Relaxed structures from a DFT study of CH2C(O)CHC(CH2)O adsorbed on Rh(111) precovered with 3.0 I per nm²

They can include metastable forms and reference structures, such as a clean host or a free molecule. Learned potentials proposed many of the starting structures, and made any amorphous part.

A slab (C5H5I3O2Rh64), relaxed in rev-vdW-DF2 with the first 32 atoms held:
79
Lattice="10.7803 0 0 -5.3901 9.336 0 0 0 22.5" pbc="T T F"
Rh 0 1.556 6
Rh 2.695 1.556 6
Rh 5.39 1.556 6
Rh 8.085 1.556 6
Rh -1.347 3.89 6
Rh 1.347 3.89 6
Rh 4.043 3.89 6
Rh 6.738 3.89 6
Rh -2.695 6.224 6
Rh 0 6.224 6
Rh 2.695 6.224 6
Rh 5.39 6.224 6
Rh -4.043 8.558 6
Rh -1.348 8.558 6
Rh 1.348 8.558 6
Rh 4.043 8.558 6
Rh 1.347 0.778 8.2
Rh 4.043 0.778 8.2
Rh 6.738 0.778 8.2
Rh 9.433 0.778 8.2
Rh 0 3.112 8.2
Rh 2.695 3.112 8.2
Rh 5.39 3.112 8.2
Rh 8.085 3.112 8.2
Rh -1.347 5.446 8.2
Rh 1.347 5.446 8.2
Rh 4.043 5.446 8.2
Rh 6.738 5.446 8.2
Rh -2.695 7.78 8.2
Rh 0 7.78 8.2
Rh 2.695 7.78 8.2
Rh 5.39 7.78 8.2
Rh -0.001 0.007 10.388
Rh 2.682 0.002 10.391
Rh 5.383 0.009 10.375
Rh -1.341 2.335 10.37
Rh 1.342 2.339 10.383
Rh 4.023 2.333 10.383
Rh 6.733 2.34 10.354
Rh -2.683 4.663 10.386
Rh 0.005 4.661 10.395
Rh 2.69 4.657 10.403
Rh 5.391 4.674 10.373
Rh -4.048 7.014 10.392
Rh -1.354 7.002 10.357
Rh 1.345 6.992 10.368
Rh 4.038 7.005 10.355
Rh 2.69 9.333 10.376
Rh 5.4 1.546 12.543
Rh 8.073 1.546 12.501
Rh 4.026 3.893 12.545
Rh 6.776 3.917 12.53
Rh -2.707 6.221 12.518
Rh -0.023 6.204 12.53
Rh 2.683 6.212 12.547
Rh -1.375 8.563 12.532
Rh 1.355 8.585 12.545
Rh 4.007 8.575 12.55
Rh -0.037 1.563 12.553
Rh 2.712 1.555 12.613
Rh -1.38 3.888 12.633
Rh 1.342 3.913 12.58
Rh 5.407 6.234 12.56
Rh -4.047 8.564 12.598
O 1.094 3.827 14.64
C 1.339 0.847 14.677
C 2.643 1.449 14.744
C 0.09 1.618 14.669
C 0.016 3.085 14.692
I 5.559 3.135 14.721
I 4.006 6.979 14.716
I -0.054 7.762 14.716
O -4.141 8.871 14.658
C -1.282 3.731 14.761
H 3.419 0.76 15.088
H 10.001 1.08 15.061
H 2.689 2.465 15.136
H 8.675 3.112 15.134
H -1.263 4.747 15.166

A slab (C5H5I3O2Rh64), relaxed in rev-vdW-DF2 with the first 32 atoms held:
79
Lattice="10.7803 0 0 -5.3901 9.336 0 0 0 22.5" pbc="T T F"
Rh 0 1.556 6
Rh 2.695 1.556 6
Rh 5.39 1.556 6
Rh 8.085 1.556 6
Rh -1.347 3.89 6
Rh 1.347 3.89 6
Rh 4.043 3.89 6
Rh 6.738 3.89 6
Rh -2.695 6.224 6
Rh 0 6.224 6
Rh 2.695 6.224 6
Rh 5.39 6.224 6
Rh -4.043 8.558 6
Rh -1.348 8.558 6
Rh 1.348 8.558 6
Rh 4.043 8.558 6
Rh 1.347 0.778 8.2
Rh 4.043 0.778 8.2
Rh 6.738 0.778 8.2
Rh 9.433 0.778 8.2
Rh 0 3.112 8.2
Rh 2.695 3.112 8.2
Rh 5.39 3.112 8.2
Rh 8.085 3.112 8.2
Rh -1.347 5.446 8.2
Rh 1.347 5.446 8.2
Rh 4.043 5.446 8.2
Rh 6.738 5.446 8.2
Rh -2.695 7.78 8.2
Rh 0 7.78 8.2
Rh 2.695 7.78 8.2
Rh 5.39 7.78 8.2
Rh 8.079 0 10.389
Rh 1.347 2.338 10.362
Rh 4.049 2.324 10.384
Rh 6.721 2.324 10.386
Rh 9.425 2.338 10.353
Rh -2.695 4.687 10.386
Rh -0.003 4.674 10.389
Rh 2.691 4.672 10.361
Rh 5.391 4.668 10.405
Rh -4.031 7.002 10.384
Rh -1.341 7.002 10.379
Rh 1.335 7.009 10.388
Rh 4.037 7.003 10.361
Rh -2.687 9.331 10.399
Rh 0.004 9.33 10.378
Rh 5.387 9.335 10.362
Rh 2.673 1.534 12.54
Rh 8.099 1.537 12.526
Rh -0.003 1.558 12.518
Rh -1.324 3.887 12.526
Rh 1.317 3.907 12.54
Rh 6.705 3.909 12.546
Rh 2.688 6.228 12.515
Rh -4.034 8.588 12.54
Rh -1.347 8.558 12.547
Rh 4.013 8.576 12.54
Rh 5.379 1.55 12.604
Rh 4.059 3.915 12.556
Rh -2.696 6.237 12.604
Rh 0.017 6.2 12.629
Rh 5.376 6.197 12.556
Rh 1.377 8.555 12.629
O 5.338 1.194 14.657
I 2.641 3.137 14.707
I 8.097 3.105 14.69
O -2.408 6.451 14.657
C -1.185 6.942 14.695
I 5.342 7.814 14.707
C -1.088 8.409 14.66
C 0.133 9.225 14.695
C -0.088 6.01 14.756
C 1.489 8.74 14.755
H 7.604 0.175 15.028
H -0.393 4.997 15.028
H -1.972 8.919 15.061
H 0.856 6.306 15.207
H 1.704 7.775 15.207

A slab (C5H5I3O2Rh64), relaxed in rev-vdW-DF2 with the first 32 atoms held:
79
Lattice="10.7803 0 0 -5.3901 9.336 0 0 0 22.5" pbc="T T F"
Rh 0 1.556 6
Rh 2.695 1.556 6
Rh 5.39 1.556 6
Rh 8.085 1.556 6
Rh -1.347 3.89 6
Rh 1.347 3.89 6
Rh 4.043 3.89 6
Rh 6.738 3.89 6
Rh -2.695 6.224 6
Rh 0 6.224 6
Rh 2.695 6.224 6
Rh 5.39 6.224 6
Rh -4.043 8.558 6
Rh -1.348 8.558 6
Rh 1.348 8.558 6
Rh 4.043 8.558 6
Rh 1.347 0.778 8.2
Rh 4.043 0.778 8.2
Rh 6.738 0.778 8.2
Rh 9.433 0.778 8.2
Rh 0 3.112 8.2
Rh 2.695 3.112 8.2
Rh 5.39 3.112 8.2
Rh 8.085 3.112 8.2
Rh -1.347 5.446 8.2
Rh 1.347 5.446 8.2
Rh 4.043 5.446 8.2
Rh 6.738 5.446 8.2
Rh -2.695 7.78 8.2
Rh 0 7.78 8.2
Rh 2.695 7.78 8.2
Rh 5.39 7.78 8.2
Rh 0.006 0.006 10.399
Rh 5.377 0.008 10.381
Rh 8.082 0.013 10.354
Rh -1.342 2.329 10.4
Rh 1.349 2.326 10.365
Rh 4.044 2.327 10.387
Rh 6.729 2.334 10.403
Rh -0.012 4.665 10.352
Rh 2.696 4.668 10.351
Rh 5.394 4.667 10.369
Rh 8.081 4.671 10.361
Rh -4.045 7.016 10.407
Rh -1.361 7.021 10.381
Rh 1.345 7.005 10.369
Rh 4.05 7.012 10.369
Rh -2.705 9.334 10.383
Rh 2.687 1.578 12.545
Rh 1.324 3.918 12.494
Rh 4.033 3.877 12.528
Rh 0.006 6.222 12.502
Rh 2.65 6.223 12.54
Rh 5.398 6.245 12.542
Rh 1.331 8.531 12.523
Rh 4.039 8.568 12.549
Rh 0.01 1.611 12.632
Rh 5.374 1.564 12.59
Rh 8.082 1.559 12.552
Rh -1.326 3.898 12.564
Rh 6.733 3.885 12.56
Rh -2.693 6.243 12.557
Rh -1.334 8.522 12.615
Rh -4.066 8.555 12.592
C 4.05 0.666 14.672
C 1.451 0.832 14.681
C 2.789 1.414 14.653
O 5.14 1.404 14.654
C 0.32 1.741 14.741
I -2.658 4.659 14.736
I 3.992 5.414 14.711
O -4.129 8.873 14.651
I 2.615 9.261 14.713
C -1.252 8.566 14.752
H 2.885 2.431 15.047
H 0.562 2.768 15.042
H -2.128 8.041 15.138
H -0.281 8.188 15.085
H -0.566 1.343 15.238

A slab (C5H5I3O2Rh64), relaxed in rev-vdW-DF2 with the first 32 atoms held:
79
Lattice="10.7803 0 0 -5.3901 9.336 0 0 0 22.5" pbc="T T F"
Rh 0 1.556 6
Rh 2.695 1.556 6
Rh 5.39 1.556 6
Rh 8.085 1.556 6
Rh -1.347 3.89 6
Rh 1.347 3.89 6
Rh 4.043 3.89 6
Rh 6.738 3.89 6
Rh -2.695 6.224 6
Rh 0 6.224 6
Rh 2.695 6.224 6
Rh 5.39 6.224 6
Rh -4.043 8.558 6
Rh -1.348 8.558 6
Rh 1.348 8.558 6
Rh 4.043 8.558 6
Rh 1.347 0.778 8.2
Rh 4.043 0.778 8.2
Rh 6.738 0.778 8.2
Rh 9.433 0.778 8.2
Rh 0 3.112 8.2
Rh 2.695 3.112 8.2
Rh 5.39 3.112 8.2
Rh 8.085 3.112 8.2
Rh -1.347 5.446 8.2
Rh 1.347 5.446 8.2
Rh 4.043 5.446 8.2
Rh 6.738 5.446 8.2
Rh -2.695 7.78 8.2
Rh 0 7.78 8.2
Rh 2.695 7.78 8.2
Rh 5.39 7.78 8.2
Rh 5.379 0.002 10.387
Rh 1.349 2.333 10.362
Rh 4.041 2.332 10.372
Rh 6.729 2.336 10.356
Rh 9.428 2.329 10.354
Rh -0.004 4.684 10.385
Rh 2.698 4.679 10.382
Rh 5.385 4.668 10.393
Rh 8.076 4.68 10.368
Rh -1.361 7.01 10.38
Rh 1.334 7.002 10.379
Rh 4.053 6.996 10.389
Rh 6.729 7.002 10.378
Rh -2.702 9.325 10.412
Rh 2.697 9.335 10.363
Rh 5.396 9.319 10.39
Rh 2.685 1.533 12.546
Rh -0.021 1.561 12.512
Rh -1.335 3.875 12.489
Rh 1.301 3.9 12.543
Rh 4.052 3.915 12.55
Rh 6.747 3.89 12.535
Rh 1.32 8.573 12.502
Rh 5.387 1.551 12.554
Rh 8.112 1.566 12.555
Rh -2.694 6.21 12.554
Rh -0.007 6.206 12.594
Rh 2.699 6.212 12.552
Rh 5.41 6.194 12.648
Rh -4.069 8.587 12.586
Rh -1.34 8.579 12.616
Rh 4.06 8.582 12.55
O -4.081 8.296 14.642
I 2.612 3.119 14.711
C -2.604 6.382 14.669
O -0.25 6.366 14.655
C -3.926 6.997 14.696
C -1.334 7.113 14.684
I 2.619 7.869 14.686
I 6.812 2.345 14.752
C 5.692 6.136 14.769
C -1.228 8.548 14.755
H 5.882 5.114 15.106
H -2.531 5.364 15.067
H -0.251 8.915 15.079
H -2.095 9.087 15.139
H 4.824 6.596 15.244

A slab (C5H5I3O2Rh64), relaxed in rev-vdW-DF2 with the first 32 atoms held:
79
Lattice="10.7803 0 0 -5.3901 9.336 0 0 0 22.5" pbc="T T F"
Rh 0 1.556 6
Rh 2.695 1.556 6
Rh 5.39 1.556 6
Rh 8.085 1.556 6
Rh -1.347 3.89 6
Rh 1.347 3.89 6
Rh 4.043 3.89 6
Rh 6.738 3.89 6
Rh -2.695 6.224 6
Rh 0 6.224 6
Rh 2.695 6.224 6
Rh 5.39 6.224 6
Rh -4.043 8.558 6
Rh -1.348 8.558 6
Rh 1.348 8.558 6
Rh 4.043 8.558 6
Rh 1.347 0.778 8.2
Rh 4.043 0.778 8.2
Rh 6.738 0.778 8.2
Rh 9.433 0.778 8.2
Rh 0 3.112 8.2
Rh 2.695 3.112 8.2
Rh 5.39 3.112 8.2
Rh 8.085 3.112 8.2
Rh -1.347 5.446 8.2
Rh 1.347 5.446 8.2
Rh 4.043 5.446 8.2
Rh 6.738 5.446 8.2
Rh -2.695 7.78 8.2
Rh 0 7.78 8.2
Rh 2.695 7.78 8.2
Rh 5.39 7.78 8.2
Rh 2.694 0.006 10.367
Rh 10.774 -0.001 10.393
Rh 1.338 2.341 10.357
Rh 4.035 2.333 10.374
Rh 6.732 2.332 10.359
Rh 9.428 2.327 10.358
Rh 0.007 4.689 10.382
Rh 2.698 4.68 10.392
Rh 5.379 4.686 10.384
Rh 8.08 4.673 10.383
Rh -1.336 7.002 10.384
Rh 1.35 7.014 10.374
Rh 4.034 7.018 10.374
Rh 6.718 7.003 10.384
Rh 0.001 9.332 10.395
Rh 2.692 9.326 10.39
Rh 5.391 1.53 12.542
Rh 8.095 1.56 12.514
Rh -1.367 3.891 12.505
Rh 1.34 3.906 12.538
Rh 4.028 3.901 12.529
Rh 6.782 3.894 12.547
Rh -2.69 6.18 12.546
Rh 2.69 6.236 12.546
Rh -4.06 8.571 12.518
Rh -1.346 8.583 12.531
Rh -0.037 1.566 12.554
Rh 2.683 1.563 12.568
Rh 0.006 6.204 12.598
Rh 5.374 6.225 12.599
Rh 1.322 8.585 12.626
Rh 4.047 8.591 12.634
O 0.339 6.33 14.648
I 1.274 2.409 14.744
I 5.452 3.081 14.701
O 5.047 6.379 14.655
C 2.692 6.523 14.658
C 1.366 7.154 14.69
C 4.004 7.185 14.696
I -2.703 7.752 14.683
C 1.098 8.57 14.752
C 4.255 8.603 14.762
H 0.067 8.806 15.026
H 5.284 8.844 15.036
H 2.703 5.5 15.053
H 1.823 9.24 15.208
H 3.525 9.271 15.212
